Relaxed point defects in Pm3CO2 (C2/c)

Each is one defect in a periodic cell, named by the atoms that it adds and removes. Nearby atoms may have rearranged, and its site needn't be the most stable one. Unless it was free, the lattice is the bulk crystal's, which may come from another functional.

One O vacancy (C8O15Pm24), relaxed in r2SCAN:
47
Lattice="5.2123 -5.4066 -5.892 10.4246 0 -11.7839 12.4404 0 0.0006" pbc="T T T"
O 18.231 -4.498 -16.213
O 24.432 -4.498 -16.192
Pm 16.154 -4.568 -14.681
Pm 22.334 -4.52 -14.733
Pm 25.403 -2.708 -14.684
C 14.062 -4.522 -13.248
C 20.278 -4.529 -13.247
O 23.372 -2.651 -13.248
O 17.173 -2.648 -13.244
Pm 11.999 -4.536 -11.773
Pm 18.216 -4.518 -11.782
Pm 15.091 -2.701 -11.791
Pm 21.308 -2.701 -11.783
Pm 11.95 -0.873 -11.774
Pm 18.177 -0.886 -11.77
O 9.899 -4.479 -10.311
O 16.119 -4.488 -10.311
O 13.006 -2.752 -10.313
O 19.232 -2.752 -10.308
C 9.899 -0.877 -10.311
C 16.119 -0.884 -10.311
Pm 14.062 -0.886 -8.851
Pm 14.022 -4.518 -8.839
Pm 20.24 -4.536 -8.848
Pm 10.931 -2.701 -8.839
Pm 17.148 -2.701 -8.83
Pm 7.848 -0.873 -8.848
C 11.961 -4.529 -7.374
C 18.176 -4.522 -7.373
O 8.866 -2.651 -7.374
O 15.065 -2.648 -7.378
O 11.966 -0.921 -7.358
O 18.182 -0.908 -7.379
Pm 16.085 -4.568 -5.941
Pm 9.904 -4.52 -5.888
Pm 6.836 -2.708 -5.937
Pm 13 -2.7 -5.89
Pm 9.867 -0.88 -5.876
Pm 16.061 -0.852 -5.92
O 10.907 -2.758 -4.419
C 7.805 -0.886 -4.422
C 14.009 -0.886 -4.415
Pm 11.947 -0.88 -2.961
Pm 8.814 -2.7 -2.947
Pm 5.753 -0.852 -2.917
O 3.631 -0.908 -1.459
O 9.848 -0.921 -1.479
